Relaxed structures from a DFT study of F on N's site next to F on N's site in GaN (P63mc)

They can include metastable forms, forms that only their symmetry keeps from distorting, and reference structures, such as a clean host or a free molecule. Many lattices were held, and may come from another functional. Learned potentials proposed many of the starting structures, and made any amorphous part.

A supercell with the defect (2 F, 36 Ga and 34 N atoms, charge +2), relaxed in r2SCAN:
72
Lattice="-7.9599 2.7574 5.1846 7.9599 -2.7574 5.1846 4.7759 8.2721 5.1846" pbc="T T T"
N -0.016 1.837 1.956
Ga 1.59 0.924 2.364
Ga -1.622 0.938 2.582
N 6.345 -1.817 4.54
N 4.772 0.911 4.542
N -1.677 1.013 4.544
F 1.635 1.152 4.493
N -3.2 3.702 4.548
N 0.023 3.675 4.536
N 3.195 3.688 4.562
Ga 4.731 -0.922 5.19
Ga 6.395 1.826 5.192
Ga -3.269 1.896 5.2
Ga -0.179 1.947 5.243
Ga -1.593 4.58 5.195
Ga 1.605 4.59 5.201
Ga 4.801 4.603 5.171
Ga 3.16 7.377 5.154
Ga 3.361 1.942 5.262
N 4.755 -0.911 7.131
N -3.197 1.837 7.145
N 0.003 1.831 7.129
N 6.361 1.83 7.135
N 3.183 1.852 7.15
N -4.773 4.595 7.139
N -1.584 4.57 7.145
N 1.601 4.597 7.146
N 7.965 4.586 7.131
N -0.005 7.339 7.128
N 3.152 7.378 7.11
N 6.404 7.356 7.09
N 4.791 4.611 7.156
Ga 4.773 6.479 7.517
Ga 1.594 0.903 7.74
Ga -1.604 0.929 7.789
Ga 4.781 0.915 7.79
Ga 7.96 0.93 7.768
Ga -3.179 3.672 7.776
Ga 0.016 3.686 7.79
Ga 3.191 3.707 7.809
Ga 6.384 3.662 7.791
Ga 9.547 3.659 7.768
Ga -4.784 6.425 7.792
Ga -1.583 6.406 7.792
Ga 1.585 6.434 7.764
Ga 7.967 6.413 7.779
Ga 0.006 9.175 7.769
F 4.821 7.519 9.305
N 1.596 0.947 9.709
N 6.414 3.602 9.725
N 0.027 3.685 9.733
N 3.237 3.735 9.749
N 9.581 3.65 9.709
N -1.581 6.419 9.744
N 1.62 6.445 9.719
N 7.945 6.397 9.721
N -0.009 9.179 9.712
N -3.192 9.206 9.755
Ga -0.015 1.848 10.342
Ga 3.197 1.889 10.346
Ga -1.576 10.125 10.296
Ga 7.996 4.518 10.356
Ga 1.624 4.604 10.381
Ga 4.867 4.616 10.423
Ga -0.012 7.349 10.372
Ga 3.027 7.505 10.42
Ga 6.21 6.667 10.503
N 1.596 4.585 12.325
N 6.344 7.33 12.317
N 3.195 7.354 12.314
N 4.77 4.543 12.402
Ga 4.759 6.395 12.99

A supercell with the defect (2 F, 36 Ga and 34 N atoms, charge +2), relaxed in HSE06:
72
Lattice="-7.9599 2.7574 5.1846 7.9599 -2.7574 5.1846 4.7759 8.2721 5.1846" pbc="T T T"
N -0.016 1.838 1.954
Ga 1.589 0.925 2.348
Ga -1.62 0.937 2.58
N 6.346 -1.817 4.539
N 4.773 0.913 4.544
N -1.675 1.011 4.546
F 1.636 1.16 4.491
N -3.199 3.7 4.548
N 0.021 3.674 4.538
N 3.195 3.687 4.565
Ga 4.733 -0.921 5.19
Ga 6.397 1.827 5.192
Ga -3.268 1.895 5.199
Ga -0.186 1.952 5.247
Ga -1.593 4.581 5.194
Ga 1.605 4.589 5.201
Ga 4.8 4.603 5.167
Ga 3.158 7.377 5.15
Ga 3.366 1.946 5.264
N 4.757 -0.912 7.132
N -3.198 1.838 7.146
N 0.001 1.832 7.129
N 6.362 1.831 7.136
N 3.184 1.853 7.15
N -4.774 4.595 7.137
N -1.585 4.571 7.145
N 1.601 4.597 7.148
N 7.965 4.588 7.132
N -0.005 7.339 7.129
N 3.152 7.378 7.106
N 6.403 7.358 7.085
N 4.79 4.614 7.155
Ga 4.773 6.482 7.502
Ga 1.594 0.905 7.74
Ga -1.605 0.93 7.79
Ga 4.782 0.915 7.789
Ga 7.96 0.93 7.769
Ga -3.18 3.673 7.776
Ga 0.015 3.688 7.79
Ga 3.193 3.709 7.808
Ga 6.383 3.664 7.791
Ga 9.546 3.658 7.769
Ga -4.785 6.423 7.794
Ga -1.583 6.406 7.793
Ga 1.587 6.434 7.763
Ga 7.965 6.414 7.778
Ga 0.009 9.175 7.771
F 4.814 7.499 9.306
N 1.596 0.947 9.71
N 6.416 3.6 9.725
N 9.58 3.649 9.71
N 0.027 3.687 9.734
N 3.236 3.734 9.749
N -1.581 6.419 9.746
N 1.62 6.447 9.72
N 7.947 6.395 9.722
N -0.007 9.179 9.714
N -3.192 9.206 9.755
Ga -0.016 1.85 10.339
Ga 3.198 1.888 10.343
Ga -1.575 10.124 10.29
Ga 7.996 4.517 10.355
Ga 1.625 4.605 10.381
Ga 4.867 4.604 10.431
Ga -0.013 7.349 10.372
Ga 3.02 7.508 10.424
Ga 6.219 6.667 10.512
N 1.595 4.585 12.326
N 6.346 7.329 12.324
N 3.193 7.355 12.315
N 4.769 4.541 12.409
Ga 4.758 6.394 12.988

A supercell with the defect (2 F, 36 Ga and 34 N atoms, charge +2), relaxed in PBEsol:
72
Lattice="-7.9599 2.7574 5.1846 7.9599 -2.7574 5.1846 4.7759 8.2721 5.1846" pbc="T T T"
N -0.018 1.838 1.955
Ga 1.589 0.925 2.357
Ga -1.62 0.936 2.582
N 6.346 -1.817 4.54
N 4.775 0.912 4.542
N -1.677 1.009 4.545
F 1.64 1.146 4.495
N -3.199 3.702 4.548
N 0.022 3.676 4.535
N 3.196 3.691 4.56
Ga 4.735 -0.921 5.192
Ga 6.396 1.828 5.193
Ga -3.269 1.895 5.202
Ga -0.185 1.951 5.246
Ga -1.594 4.582 5.195
Ga 1.605 4.589 5.202
Ga 4.801 4.604 5.17
Ga 3.159 7.376 5.153
Ga 3.368 1.947 5.263
N 4.757 -0.912 7.132
N -3.198 1.838 7.146
N 0.001 1.833 7.13
N 6.361 1.831 7.136
N -4.772 4.596 7.137
N -1.585 4.573 7.144
N 1.6 4.596 7.146
N 7.964 4.587 7.131
N -0.005 7.339 7.128
N 3.151 7.376 7.108
N 6.404 7.356 7.088
N 3.185 1.852 7.15
N 4.79 4.607 7.154
Ga 4.773 6.476 7.511
Ga 1.594 0.906 7.739
Ga -1.605 0.929 7.791
Ga 4.782 0.914 7.79
Ga 7.959 0.93 7.769
Ga -3.179 3.673 7.776
Ga 0.014 3.688 7.791
Ga 3.191 3.707 7.808
Ga 6.383 3.663 7.791
Ga 9.546 3.658 7.77
Ga -4.784 6.426 7.791
Ga -1.584 6.409 7.79
Ga 1.586 6.433 7.764
Ga 7.966 6.414 7.779
Ga 0.008 9.175 7.771
F 4.816 7.511 9.301
N 1.597 0.948 9.708
N 6.413 3.604 9.725
N 9.58 3.649 9.71
N 0.026 3.686 9.733
N 3.235 3.736 9.748
N -1.582 6.42 9.743
N 1.617 6.443 9.719
N 7.951 6.396 9.721
N -0.007 9.179 9.713
N -3.192 9.207 9.754
Ga -0.016 1.849 10.341
Ga 3.197 1.889 10.345
Ga -1.576 10.126 10.293
Ga 7.996 4.518 10.357
Ga 1.622 4.603 10.381
Ga 4.862 4.614 10.422
Ga -0.013 7.349 10.373
Ga 3.023 7.501 10.424
Ga 6.22 6.669 10.51
N 1.595 4.585 12.325
N 6.346 7.33 12.324
N 3.193 7.354 12.318
N 4.769 4.546 12.399
Ga 4.758 6.396 12.989

A supercell with the defect (2 F, 36 Ga and 34 N atoms, charge +2), relaxed in RPBE:
72
Lattice="-7.9599 2.7574 5.1846 7.9599 -2.7574 5.1846 4.7759 8.2721 5.1846" pbc="T T T"
N -0.018 1.834 1.961
Ga 1.589 0.918 2.365
Ga -1.623 0.932 2.585
N 6.344 -1.818 4.542
N 4.778 0.911 4.541
N -1.685 1.007 4.548
F 1.655 1.121 4.516
N 0.022 3.675 4.535
N -3.201 3.703 4.55
N 3.195 3.69 4.559
Ga 4.733 -0.92 5.192
Ga 6.397 1.826 5.191
Ga -3.273 1.896 5.204
Ga -0.188 1.946 5.246
Ga -1.595 4.587 5.194
Ga 1.604 4.588 5.201
Ga 4.802 4.603 5.168
Ga 3.158 7.375 5.154
Ga 3.373 1.947 5.267
N 4.756 -0.911 7.132
N -3.197 1.836 7.148
N 0.002 1.83 7.131
N 6.361 1.829 7.136
N -4.773 4.594 7.142
N -1.585 4.572 7.144
N 1.599 4.594 7.145
N 7.966 4.585 7.129
N -0.006 7.341 7.126
N 6.405 7.349 7.087
N 3.151 7.372 7.11
N 3.184 1.851 7.154
N 4.789 4.6 7.154
Ga 4.773 6.465 7.514
Ga 1.594 0.907 7.741
Ga -1.604 0.927 7.791
Ga 4.782 0.914 7.793
Ga 7.959 0.927 7.768
Ga -3.178 3.673 7.776
Ga 0.013 3.685 7.79
Ga 3.188 3.705 7.809
Ga 6.385 3.662 7.791
Ga 9.547 3.657 7.768
Ga -4.784 6.426 7.789
Ga -1.585 6.41 7.784
Ga 1.584 6.431 7.762
Ga 7.967 6.411 7.778
Ga 0.006 9.176 7.769
F 4.831 7.55 9.289
N 1.597 0.949 9.709
N 6.405 3.614 9.726
N 9.578 3.649 9.709
N 0.026 3.683 9.734
N 3.233 3.739 9.748
N -1.581 6.419 9.739
N 1.619 6.439 9.716
N 7.946 6.404 9.72
N -0.009 9.178 9.711
N -3.192 9.207 9.755
Ga -0.016 1.846 10.346
Ga 3.196 1.893 10.348
Ga -1.576 10.126 10.294
Ga 7.993 4.523 10.354
Ga 1.62 4.602 10.381
Ga 4.85 4.64 10.407
Ga -0.011 7.348 10.37
Ga 3.032 7.49 10.423
Ga 6.216 6.688 10.502
N 1.594 4.583 12.324
N 6.346 7.336 12.319
N 3.196 7.351 12.319
N 4.769 4.549 12.39
Ga 4.761 6.396 12.99
